Relaxed structures: Fm-3m ScS(100) on R32 Ni3S2(10-11)

5 cells of ScS(100) on 4 of Ni3S2(10-11), with [031] along [1-10-1]; the film is strained by −1.8% and −2.8% in the plane and +0.8% along its normal. The learned potential PET-MAD placed the film on the substrate, for up to three pairs of terminations. DFT then relaxed up to 6 Å on each side of the interface, with the rest of the substrate held and the rest of the film rigid, and the same atoms of each slab alone.

The interface (36 Ni, 49 S and 25 Sc atoms), relaxed in r2SCAN+rVV10:
110
Lattice="8.0427 0 0 0.078 8.0423 0 0 0 38.4" pbc="T T F"
S 1.015 1.051 7.476
S 5.037 1.051 7.476
S 1.054 5.072 7.476
S 5.076 5.072 7.476
Ni 3.016 0.219 7.609
Ni 7.037 0.219 7.609
Ni 3.055 4.24 7.609
Ni 7.076 4.24 7.609
Ni 1.098 3.072 8.468
Ni 5.119 3.072 8.468
Ni 1.137 7.093 8.468
Ni 5.158 7.093 8.468
S 3.122 3.098 9.499
S 7.143 3.098 9.499
S 3.161 7.119 9.499
S 7.182 7.119 9.499
Ni 0.121 1.109 9.566
Ni 4.143 1.109 9.566
Ni 0.16 5.13 9.566
Ni 4.182 5.13 9.566
Ni 3.055 0.044 11.498
Ni 7.076 0.044 11.498
S 1.067 1.042 11.543
S 5.088 1.042 11.543
Ni 3.094 4.065 11.498
Ni 7.115 4.065 11.498
S 1.106 5.063 11.543
S 5.127 5.063 11.543
Ni 1.094 3.034 12.522
Ni 5.116 3.034 12.522
Ni 1.133 7.055 12.522
Ni 5.155 7.055 12.522
Ni 0.05 1.046 13.54
S 3.1 3.045 13.491
S 7.114 3.045 13.503
Ni 0.076 5.07 13.534
Ni 4.112 5.087 13.538
S 3.134 7.095 13.532
S 7.151 7.073 13.505
Ni 4.067 1.044 13.563
Ni 3.004 4.043 15.433
Ni 7.017 0.008 15.499
S 1.002 1.045 15.546
Ni 7.021 4.042 15.481
S 1.024 5.061 15.531
S 5.069 5.073 15.529
Ni 3.005 0.061 15.587
S 5.027 0.992 15.589
Ni 5.04 2.971 16.604
Ni 1.034 3.063 16.612
Ni 1.07 7.046 16.624
Ni 5.144 7.059 16.666
Ni 7.947 1.144 17.521
S 3.058 3.083 17.507
S 7.015 3.113 17.53
Ni 3.987 5.08 17.467
Ni 7.928 5.075 17.599
S 3.065 7.045 17.585
S 7.15 7.13 17.663
Ni 3.952 0.995 17.868
Sc 1.629 2.099 19.368
Sc 5.045 3.686 19.378
Sc 6.591 0.438 19.745
Sc 3.419 6.859 20.033
Sc 0.16 5.306 20.088
S 4.155 1.313 20.189
S 2.571 4.418 20.406
S 5.787 6.038 20.406
S 1.031 7.754 20.399
S 7.375 2.857 20.499
S 6.543 0.444 22.92
Sc 4.145 1.252 22.926
S 0.167 5.283 22.93
S 3.395 6.89 22.908
S 1.75 2.061 22.969
Sc 7.38 2.857 23.012
S 4.974 3.662 22.967
Sc 2.574 4.471 22.963
Sc 5.792 6.074 22.975
Sc 0.998 7.702 22.974
Sc 6.553 0.451 25.595
S 4.148 1.255 25.595
Sc 1.743 2.059 25.595
S 7.38 2.863 25.595
Sc 4.975 3.668 25.595
S 2.57 4.472 25.595
Sc 0.165 5.276 25.595
S 5.803 6.08 25.595
Sc 3.398 6.885 25.595
S 0.993 7.689 25.595
S 6.551 0.444 28.145
S 1.741 2.053 28.145
S 4.973 3.661 28.145
S 0.163 5.27 28.145
S 3.396 6.878 28.145
Sc 4.147 1.249 28.253
Sc 7.38 2.857 28.253
Sc 2.57 4.465 28.253
Sc 5.803 6.074 28.253
Sc 0.993 7.683 28.253
Sc 6.553 0.445 30.612
Sc 1.742 2.054 30.612
Sc 4.975 3.662 30.612
Sc 0.165 5.271 30.612
Sc 3.398 6.879 30.612
S 4.147 1.249 30.963
S 7.38 2.857 30.963
S 2.569 4.466 30.963
S 5.802 6.074 30.963
S 0.992 7.683 30.963

The strained slab of Fm-3m ScS(100) alone (25 S and 25 Sc atoms), relaxed in r2SCAN+rVV10:
50
Lattice="8.0427 0 0 0.078 8.0423 0 0 0 24" pbc="T T F"
S 4.152 1.257 6.6
S 7.384 2.866 6.6
S 2.574 4.474 6.6
S 5.807 6.083 6.6
S 0.997 7.691 6.6
Sc 6.556 0.453 6.96
Sc 1.746 2.061 6.96
Sc 4.979 3.67 6.96
Sc 0.169 5.278 6.96
Sc 3.402 6.887 6.96
Sc 4.151 1.258 9.298
Sc 7.384 2.866 9.298
Sc 2.574 4.475 9.298
Sc 5.807 6.083 9.298
Sc 0.997 7.692 9.298
S 6.556 0.454 9.437
S 1.747 2.062 9.437
S 4.979 3.671 9.437
S 0.169 5.279 9.437
S 3.402 6.888 9.437
Sc 6.557 0.457 12.004
S 4.152 1.261 12.004
Sc 1.746 2.066 12.004
S 7.384 2.87 12.004
Sc 4.979 3.674 12.004
S 2.574 4.478 12.004
Sc 0.169 5.282 12.004
S 5.807 6.087 12.004
Sc 3.402 6.891 12.004
S 0.997 7.695 12.004
S 6.555 0.451 14.553
S 1.744 2.059 14.553
S 4.977 3.668 14.553
S 0.167 5.276 14.553
S 3.4 6.885 14.553
Sc 4.151 1.255 14.661
Sc 7.384 2.864 14.661
Sc 2.574 4.472 14.661
Sc 5.807 6.08 14.661
Sc 0.997 7.689 14.661
Sc 6.556 0.451 17.021
Sc 1.746 2.06 17.021
Sc 4.979 3.668 17.021
Sc 0.169 5.277 17.021
Sc 3.402 6.885 17.021
S 4.151 1.255 17.371
S 7.383 2.864 17.371
S 2.573 4.472 17.371
S 5.806 6.081 17.371
S 0.996 7.689 17.371
